Relaxed surfaces of Mn8Si2B3 (Pmmn)

Miller indices refer to the conventional cell with roughly a = 2.9 Å, b = 15.0 Å, c = 6.1 Å. A slab's termination, or an adsorbate's site, needn't be the most stable one. Unless it was free, the lattice is the bulk crystal's, which may come from another functional.

A (001) slab with N added as an adsorbate (24 B, 64 Mn, 1 N and 16 Si atoms, net moment 1.9 μB), relaxed in r2SCAN with the first 68 atoms held:
105
Lattice="6.0284 0 0 0 15.2289 0 0 0 25.7371" pbc="T T F"
Si 0.754 1.823 5.963
Si 3.768 1.823 5.963
Si 0.754 5.792 5.963
Si 3.768 5.792 5.963
Mn 0.754 11.422 5.969
Mn 3.768 11.422 5.969
Si 2.261 9.497 6.43
Si 5.275 9.497 6.43
Si 2.261 13.347 6.43
Si 5.275 13.347 6.43
Mn 2.261 3.807 6.472
Mn 5.275 3.807 6.472
Mn 2.261 0.446 7.409
Mn 5.275 0.446 7.409
Mn 2.261 7.168 7.409
Mn 5.275 7.168 7.409
Mn 2.261 11.422 8.072
Mn 5.275 11.422 8.072
Mn 0.754 2.507 8.331
Mn 3.768 2.507 8.331
Mn 0.754 5.108 8.331
Mn 3.768 5.108 8.331
Mn 0.754 9.289 8.416
Mn 3.768 9.289 8.416
Mn 0.754 13.554 8.416
Mn 3.768 13.554 8.416
B 0.754 0.423 9.087
B 3.768 0.423 9.087
B 2.261 3.807 9.145
B 5.275 3.807 9.145
B 0.754 7.191 9.087
B 3.768 7.191 9.087
B 2.261 8.037 9.532
B 5.275 8.037 9.532
B 0.754 11.422 9.474
B 3.768 11.422 9.474
B 2.261 14.806 9.532
B 5.275 14.806 9.532
Mn 2.261 1.654 10.205
Mn 5.275 1.654 10.205
Mn 2.261 5.96 10.205
Mn 5.275 5.96 10.205
Mn 2.261 10.112 10.253
Mn 5.275 10.112 10.253
Mn 2.261 12.731 10.253
Mn 5.275 12.731 10.253
Mn 0.754 3.807 10.553
Mn 3.768 3.807 10.553
Mn 0.754 8.074 11.211
Mn 3.768 8.074 11.211
Mn 0.754 14.769 11.211
Mn 3.768 14.769 11.211
Mn 0.754 11.422 12.026
Mn 3.768 11.422 12.026
Si 0.754 1.907 12.141
Si 3.768 1.907 12.141
Si 0.754 5.708 12.141
Si 3.768 5.708 12.141
Si 2.261 9.521 12.613
Si 5.275 9.521 12.613
Si 2.261 13.322 12.613
Si 5.275 13.322 12.613
Mn 2.261 3.807 12.729
Mn 5.275 3.807 12.729
Mn 2.261 0.459 13.543
Mn 5.275 0.459 13.543
Mn 2.261 7.155 13.543
Mn 5.275 7.155 13.543
Mn 2.261 11.416 14.229
Mn 5.275 11.421 14.235
Mn 0.755 2.523 14.488
Mn 3.766 2.523 14.488
Mn 0.747 5.09 14.492
Mn 3.775 5.09 14.492
Mn 0.751 9.295 14.556
Mn 3.771 9.295 14.556
Mn 0.751 13.566 14.552
Mn 3.771 13.566 14.552
B 0.754 0.425 15.202
B 3.767 0.425 15.202
B 2.261 3.814 15.194
B 5.275 3.808 15.2
B 0.741 7.178 15.208
B 3.78 7.178 15.208
B 2.261 8.025 15.529
B 0.765 11.404 15.603
B 3.756 11.404 15.603
B 2.261 14.803 15.647
B 5.275 14.808 15.642
B 5.275 8.027 15.671
Mn 2.261 1.683 16.297
Mn 5.275 1.685 16.29
Mn 2.261 5.95 16.298
Mn 5.275 5.943 16.336
Mn 2.261 10.127 16.54
Mn 5.275 10.093 16.501
Mn 2.261 12.723 16.524
Mn 5.275 12.727 16.532
Mn 0.758 3.798 16.916
Mn 3.763 3.798 16.916
Mn 0.898 8.077 17.243
Mn 3.624 8.077 17.243
Mn 0.752 14.836 17.321
Mn 3.769 14.836 17.321
N 2.261 9.019 18.016

A (001) slab with N added as an adsorbate (24 B, 64 Mn, 1 N and 16 Si atoms, net moment 2.3 μB), relaxed in r2SCAN with the first 68 atoms held:
105
Lattice="6.0284 0 0 0 15.2289 0 0 0 25.7371" pbc="T T F"
Si 0.754 1.823 5.963
Si 3.768 1.823 5.963
Si 0.754 5.792 5.963
Si 3.768 5.792 5.963
Mn 0.754 11.422 5.969
Mn 3.768 11.422 5.969
Si 2.261 9.497 6.43
Si 5.275 9.497 6.43
Si 2.261 13.347 6.43
Si 5.275 13.347 6.43
Mn 2.261 3.807 6.472
Mn 5.275 3.807 6.472
Mn 2.261 0.446 7.409
Mn 5.275 0.446 7.409
Mn 2.261 7.168 7.409
Mn 5.275 7.168 7.409
Mn 2.261 11.422 8.072
Mn 5.275 11.422 8.072
Mn 0.754 2.507 8.331
Mn 3.768 2.507 8.331
Mn 0.754 5.108 8.331
Mn 3.768 5.108 8.331
Mn 0.754 9.289 8.416
Mn 3.768 9.289 8.416
Mn 0.754 13.554 8.416
Mn 3.768 13.554 8.416
B 0.754 0.423 9.087
B 3.768 0.423 9.087
B 2.261 3.807 9.145
B 5.275 3.807 9.145
B 0.754 7.191 9.087
B 3.768 7.191 9.087
B 2.261 8.037 9.532
B 5.275 8.037 9.532
B 0.754 11.422 9.474
B 3.768 11.422 9.474
B 2.261 14.806 9.532
B 5.275 14.806 9.532
Mn 2.261 1.654 10.205
Mn 5.275 1.654 10.205
Mn 2.261 5.96 10.205
Mn 5.275 5.96 10.205
Mn 2.261 10.112 10.253
Mn 5.275 10.112 10.253
Mn 2.261 12.731 10.253
Mn 5.275 12.731 10.253
Mn 0.754 3.807 10.553
Mn 3.768 3.807 10.553
Mn 0.754 8.074 11.211
Mn 3.768 8.074 11.211
Mn 0.754 14.769 11.211
Mn 3.768 14.769 11.211
Mn 0.754 11.422 12.026
Mn 3.768 11.422 12.026
Si 0.754 1.907 12.141
Si 3.768 1.907 12.141
Si 0.754 5.708 12.141
Si 3.768 5.708 12.141
Si 2.261 9.521 12.613
Si 5.275 9.521 12.613
Si 2.261 13.322 12.613
Si 5.275 13.322 12.613
Mn 2.261 3.807 12.729
Mn 5.275 3.807 12.729
Mn 2.261 0.459 13.543
Mn 5.275 0.459 13.543
Mn 2.261 7.155 13.543
Mn 5.275 7.155 13.543
Mn 2.279 11.408 14.235
Mn 5.256 11.408 14.235
Mn 0.754 2.524 14.488
Mn 3.768 2.52 14.487
Mn 0.754 5.086 14.483
Mn 3.768 5.088 14.476
Mn 0.754 9.278 14.503
Mn 0.754 13.569 14.547
Mn 3.768 9.308 14.593
Mn 3.768 13.559 14.551
B 0.754 0.421 15.199
B 3.768 0.428 15.205
B 2.26 3.808 15.188
B 5.275 3.808 15.188
B 0.754 7.164 15.182
B 3.768 7.201 15.194
B 0.754 11.497 15.541
B 2.252 8.035 15.631
B 5.283 8.035 15.631
B 3.768 11.343 15.633
B 2.261 14.805 15.643
B 5.275 14.805 15.643
Mn 2.251 1.686 16.296
Mn 5.284 1.686 16.296
Mn 2.29 5.933 16.285
Mn 5.246 5.933 16.285
Mn 2.285 12.724 16.524
Mn 5.251 12.724 16.524
Mn 2.134 10.117 16.584
Mn 5.402 10.117 16.584
Mn 0.754 3.83 16.908
Mn 3.768 3.808 16.903
Mn 0.754 7.955 17.204
Mn 3.768 7.986 17.292
Mn 0.754 14.829 17.315
Mn 3.768 14.831 17.317
N 0.754 9.648 17.752

A (001) slab (24 B, 64 Mn and 16 Si atoms, net moment 5.4 μB), relaxed in r2SCAN with the first 68 atoms held:
104
Lattice="6.0284 0 0 0 15.2289 0 0 0 25.7371" pbc="T T F"
Si 0.754 1.823 5.963
Si 3.768 1.823 5.963
Si 0.754 5.792 5.963
Si 3.768 5.792 5.963
Mn 0.754 11.422 5.969
Mn 3.768 11.422 5.969
Si 2.261 9.497 6.43
Si 5.275 9.497 6.43
Si 2.261 13.347 6.43
Si 5.275 13.347 6.43
Mn 2.261 3.807 6.472
Mn 5.275 3.807 6.472
Mn 2.261 0.446 7.409
Mn 5.275 0.446 7.409
Mn 2.261 7.168 7.409
Mn 5.275 7.168 7.409
Mn 2.261 11.422 8.072
Mn 5.275 11.422 8.072
Mn 0.754 2.507 8.331
Mn 3.768 2.507 8.331
Mn 0.754 5.108 8.331
Mn 3.768 5.108 8.331
Mn 0.754 9.289 8.416
Mn 3.768 9.289 8.416
Mn 0.754 13.554 8.416
Mn 3.768 13.554 8.416
B 0.754 0.423 9.087
B 3.768 0.423 9.087
B 2.261 3.807 9.145
B 5.275 3.807 9.145
B 0.754 7.191 9.087
B 3.768 7.191 9.087
B 2.261 8.037 9.532
B 5.275 8.037 9.532
B 0.754 11.422 9.474
B 3.768 11.422 9.474
B 2.261 14.806 9.532
B 5.275 14.806 9.532
Mn 2.261 1.654 10.205
Mn 5.275 1.654 10.205
Mn 2.261 5.96 10.205
Mn 5.275 5.96 10.205
Mn 2.261 10.112 10.253
Mn 5.275 10.112 10.253
Mn 2.261 12.731 10.253
Mn 5.275 12.731 10.253
Mn 0.754 3.807 10.553
Mn 3.768 3.807 10.553
Mn 0.754 8.074 11.211
Mn 3.768 8.074 11.211
Mn 0.754 14.769 11.211
Mn 3.768 14.769 11.211
Mn 0.754 11.422 12.026
Mn 3.768 11.422 12.026
Si 0.754 1.907 12.141
Si 3.768 1.907 12.141
Si 0.754 5.708 12.141
Si 3.768 5.708 12.141
Si 2.261 9.521 12.613
Si 5.275 9.521 12.613
Si 2.261 13.322 12.613
Si 5.275 13.322 12.613
Mn 2.261 3.807 12.729
Mn 5.275 3.807 12.729
Mn 2.261 0.459 13.543
Mn 5.275 0.459 13.543
Mn 2.261 7.155 13.543
Mn 5.275 7.155 13.543
Mn 2.261 11.422 14.221
Mn 5.275 11.422 14.221
Mn 0.754 2.522 14.484
Mn 3.768 2.522 14.484
Mn 0.753 5.092 14.485
Mn 3.768 5.092 14.485
Mn 0.753 9.274 14.554
Mn 3.768 9.274 14.554
Mn 0.754 13.569 14.554
Mn 3.768 13.569 14.554
B 0.753 0.429 15.2
B 3.768 0.429 15.2
B 2.261 3.807 15.188
B 5.275 3.807 15.189
B 0.754 7.186 15.201
B 3.768 7.186 15.201
B 2.261 8.033 15.643
B 5.275 8.034 15.644
B 0.754 11.422 15.584
B 3.768 11.422 15.584
B 2.261 14.81 15.643
B 5.275 14.81 15.643
Mn 2.261 1.687 16.291
Mn 5.275 1.687 16.291
Mn 2.261 5.926 16.292
Mn 5.275 5.927 16.293
Mn 2.261 10.116 16.523
Mn 5.275 10.117 16.524
Mn 2.261 12.727 16.525
Mn 5.275 12.727 16.524
Mn 0.754 3.806 16.905
Mn 3.768 3.806 16.905
Mn 0.754 8.01 17.315
Mn 3.767 8.01 17.315
Mn 0.754 14.836 17.314
Mn 3.768 14.836 17.314
